Relaxed crystal structures

Ca3Fe2Re2O12 (P1), relaxed in r2SCAN+U:
{"group": "P1", "cell": {"a": 5.359, "b": 5.487, "c": 7.716, "alpha": 90.3, "beta": 90.22, "gamma": 89.65}, "sites": [["Ca", "1a", 0, 0, 0], ["Ca", "1a", 0.0168, 0.1062, 0.5056], ["Ca", "1a", 0.5246, 0.4927, 0.0032], ["Fe", "1a", 0.0106, 0.5503, 0.7468], ["Fe", "1a", 0.5156, 0.0365, 0.2551], ["Re", "1a", 0.0179, 0.5549, 0.258], ["Re", "1a", 0.5048, 0.0424, 0.7442], ["O", "1a", 0.1013, 0.5724, 0.013], ["O", "1a", 0.1836, 0.8486, 0.2885], ["O", "1a", 0.2111, 0.8614, 0.7162], ["O", "1a", 0.2907, 0.3538, 0.2848], ["O", "1a", 0.315, 0.3198, 0.7102], ["O", "1a", 0.428, 0.0743, 0.9892], ["O", "1a", 0.5913, 0.0197, 0.5158], ["O", "1a", 0.6973, 0.7728, 0.8056], ["O", "1a", 0.732, 0.7502, 0.195], ["O", "1a", 0.7956, 0.2444, 0.7912], ["O", "1a", 0.818, 0.2761, 0.207], ["O", "1a", 0.9359, 0.5367, 0.4855]]}

KBaFeO3 (Cmce), relaxed in r2SCAN+U:
{"group": "Cmce", "cell": {"a": 5.813, "b": 11.561, "c": 12.803}, "sites": [["K", "8f", 0, 0.0479, 0.1416], ["Ba", "8f", 0, 0.1434, 0.5809], ["Fe", "8f", 0, 0.2304, 0.3365], ["O", "8e", 0.25, 0.2685, 0.25], ["O", "8f", 0, 0.0753, 0.3764], ["O", "8f", 0, 0.1703, 0.9511]]}

Mn2FeSbO6 (P21/c), relaxed in r2SCAN+U:
{"group": "P2_1/c", "cell": {"a": 5.24, "b": 5.396, "c": 9.255, "beta": 124.11}, "sites": [["Mn", "4e", 0.2337, 0.0491, 0.7464], ["Fe", "2a", 0, 0, 0], ["Sb", "2d", 0.5, 0, 0.5], ["O", "4e", 0.128, 0.19, 0.4398], ["O", "4e", 0.2478, 0.6946, 0.4322], ["O", "4e", 0.3766, 0.0581, 0.2552]]}
